Relaxed crystal structures

GaGe2As (R3m), relaxed in r2SCAN:
{"group": "R3m", "cell": {"a": 4.011, "c": 19.702}, "sites": [["Ga", "3a", 0, 0, 0], ["Ge", "3a", 0, 0, 0.1249], ["Ge", "3a", 0, 0, 0.4995], ["As", "3a", 0, 0, 0.6239]]}

ScZrCoNiAs2 (R3m), relaxed in r2SCAN:
{"group": "R3m", "cell": {"a": 4.098, "c": 20.109}, "sites": [["As", "3a", 0, 0, 0], ["Co", "3a", 0, 0, 0.1247], ["Sc", "3a", 0, 0, 0.2491], ["As", "3a", 0, 0, 0.5007], ["Ni", "3a", 0, 0, 0.6252], ["Zr", "3a", 0, 0, 0.7512]]}

ScTiCoNiAs2 (R3m), relaxed in r2SCAN:
{"group": "R3m", "cell": {"a": 4.002, "c": 19.794}, "sites": [["As", "3a", 0, 0, 0], ["Co", "3a", 0, 0, 0.1197], ["Sc", "3a", 0, 0, 0.2468], ["As", "3a", 0, 0, 0.4953], ["Ni", "3a", 0, 0, 0.6268], ["Ti", "3a", 0, 0, 0.7487]]}

Sc5Zr4TiCo5Ni5As10 (R3m), relaxed in r2SCAN:
{"group": "R3m", "cell": {"a": 4.079, "c": 100.233}, "sites": [["As", "3a", 0, 0, 0], ["Ti", "3a", 0, 0, 0.3496], ["Co", "3a", 0, 0, 0.0235], ["As", "3a", 0, 0, 0.6983], ["Sc", "3a", 0, 0, 0.0484], ["Ni", "3a", 0, 0, 0.7236], ["As", "3a", 0, 0, 0.3986], ["Zr", "3a", 0, 0, 0.7489], ["Co", "3a", 0, 0, 0.4237], ["As", "3a", 0, 0, 0.099], ["Sc", "3a", 0, 0, 0.4487], ["Ni", "3a", 0, 0, 0.124], ["As", "3a", 0, 0, 0.799], ["Zr", "3a", 0, 0, 0.1494], ["Co", "3a", 0, 0, 0.8241], ["As", "3a", 0, 0, 0.4994], ["Sc", "3a", 0, 0, 0.8491], ["Ni", "3a", 0, 0, 0.5245], ["As", "3a", 0, 0, 0.1995], ["Zr", "3a", 0, 0, 0.5498], ["Co", "3a", 0, 0, 0.2246], ["As", "3a", 0, 0, 0.8998], ["Sc", "3a", 0, 0, 0.2496], ["Ni", "3a", 0, 0, 0.9249], ["As", "3a", 0, 0, 0.5999], ["Zr", "3a", 0, 0, 0.9502], ["Co", "3a", 0, 0, 0.625], ["As", "3a", 0, 0, 0.3003], ["Sc", "3a", 0, 0, 0.6499], ["Ni", "3a", 0, 0, 0.3257]]}
